Relaxed structures: C2/m Gd3BiO3(20-1) on Fm-3m CaO(100)

2 cells of Gd3BiO3(20-1) on 7 of CaO(100), with [010] along [01-3]; the film is strained by +2.6% and −4.2% in the plane and +1.5% along its normal. The learned potential PET-MAD placed the film on the substrate, for up to three pairs of terminations. DFT then relaxed up to 6 Å on each side of the interface, with the rest of the substrate held and the rest of the film rigid, and the same atoms of each slab alone.

The strained slab of C2/m Gd3BiO3(20-1) alone (16 Bi, 48 Gd and 48 O atoms), relaxed in r2SCAN+rVV10:
112
Lattice="3.3892 6.7783 0 -10.1675 3.3892 0 0 0 40.32" pbc="T T F"
Bi -5.878 3.673 7.016
Bi -4.334 6.574 6.988
Gd -2.602 1.66 8.083
Gd -0.926 5.027 8.086
Gd -9.248 3.157 8.878
Gd -7.488 6.492 8.879
O -0.527 6.963 9.024
O -2.175 3.54 9.123
O -1.165 0.858 9.507
O 0.531 4.266 9.506
Gd -2.576 8.111 9.524
Gd -4.217 4.693 9.671
O -8.678 4.976 9.944
O -6.971 8.357 9.925
O -4.398 9.121 10.335
O -6.077 5.721 10.399
Gd -0.419 2.629 10.74
O -5.03 2.933 10.773
Gd 1.297 5.991 10.755
O -3.297 6.418 10.777
Gd -5.467 7.546 11.548
Gd -7.176 4.135 11.552
O -1.971 3.492 12.261
O -0.252 6.867 12.264
Gd -3.892 2.331 12.575
Gd -2.189 5.741 12.578
Bi 0.115 0.236 13.117
Bi 1.809 3.625 13.117
Bi -5.019 5.091 13.847
Bi -3.324 8.481 13.847
Gd -1.034 3.008 14.466
Gd 0.66 6.397 14.466
O -2.938 1.84 14.73
O -1.244 5.229 14.73
Gd -7.913 4.577 15.499
Gd -6.219 7.967 15.499
Gd -4.583 2.734 16.106
Gd -2.888 6.123 16.106
O -0.019 2.411 16.366
O 1.676 5.8 16.366
O -7.306 6.382 16.644
O -5.611 9.771 16.644
O -6.371 3.751 16.989
O -4.677 7.14 16.989
O -3.482 4.321 17.261
O -1.787 7.71 17.261
Gd -0.62 0.615 17.526
Gd 1.074 4.005 17.526
Gd -5.769 5.56 18.134
Gd -4.074 8.949 18.134
O -2.258 1.522 18.904
O -0.564 4.911 18.904
Gd -2.467 3.745 19.168
Gd -0.773 7.134 19.168
Bi -8.664 5.024 19.784
Bi -6.969 8.413 19.784
Bi -5.324 3.101 20.514
Bi -3.63 6.49 20.514
Gd -1.34 1.018 21.133
Gd 0.355 4.407 21.133
O -1.549 3.239 21.398
O 0.145 6.628 21.398
Gd -6.524 5.976 22.167
Gd -4.83 9.366 22.167
Gd -3.193 4.133 22.774
Gd -1.499 7.522 22.774
O -0.325 0.42 23.033
O 1.37 3.81 23.033
O -7.611 4.392 23.312
O -5.917 7.781 23.312
O -4.982 5.15 23.657
O -3.288 8.539 23.657
O -3.787 2.331 23.928
O -2.093 5.72 23.928
Gd 0.769 2.014 24.194
Gd 2.463 5.403 24.194
Gd -6.074 3.57 24.802
Gd -4.38 6.959 24.802
O -0.869 2.921 25.571
O 0.826 6.31 25.571
Gd -2.773 1.755 25.836
Gd -1.078 5.144 25.836
Bi -8.969 3.034 26.452
Bi -7.275 6.423 26.452
Bi -3.935 4.5 27.182
Bi -2.24 7.889 27.182
Gd 0.05 2.417 27.801
Gd 1.744 5.806 27.801
O -1.881 1.279 28.04
O -0.186 4.668 28.04
Gd -6.835 4 28.798
Gd -5.14 7.389 28.798
O -8.943 5.138 29.497
O -7.249 8.527 29.497
Gd -3.377 2.108 29.676
Gd -1.682 5.497 29.676
O -6.189 5.793 29.895
O -4.494 9.182 29.895
O -5.303 3.154 30.378
O -3.609 6.543 30.378
Gd -9.686 3.405 30.711
Gd -7.991 6.794 30.711
O -2.632 3.862 30.872
O -0.937 7.252 30.872
O -1.598 1.177 31.133
O 0.097 4.566 31.133
Gd -4.805 5.019 31.393
Gd -3.11 8.408 31.393
Gd -1.063 3.026 32.149
Gd 0.631 6.415 32.149
Bi -8.047 4.696 33.245
Bi -6.352 8.085 33.245
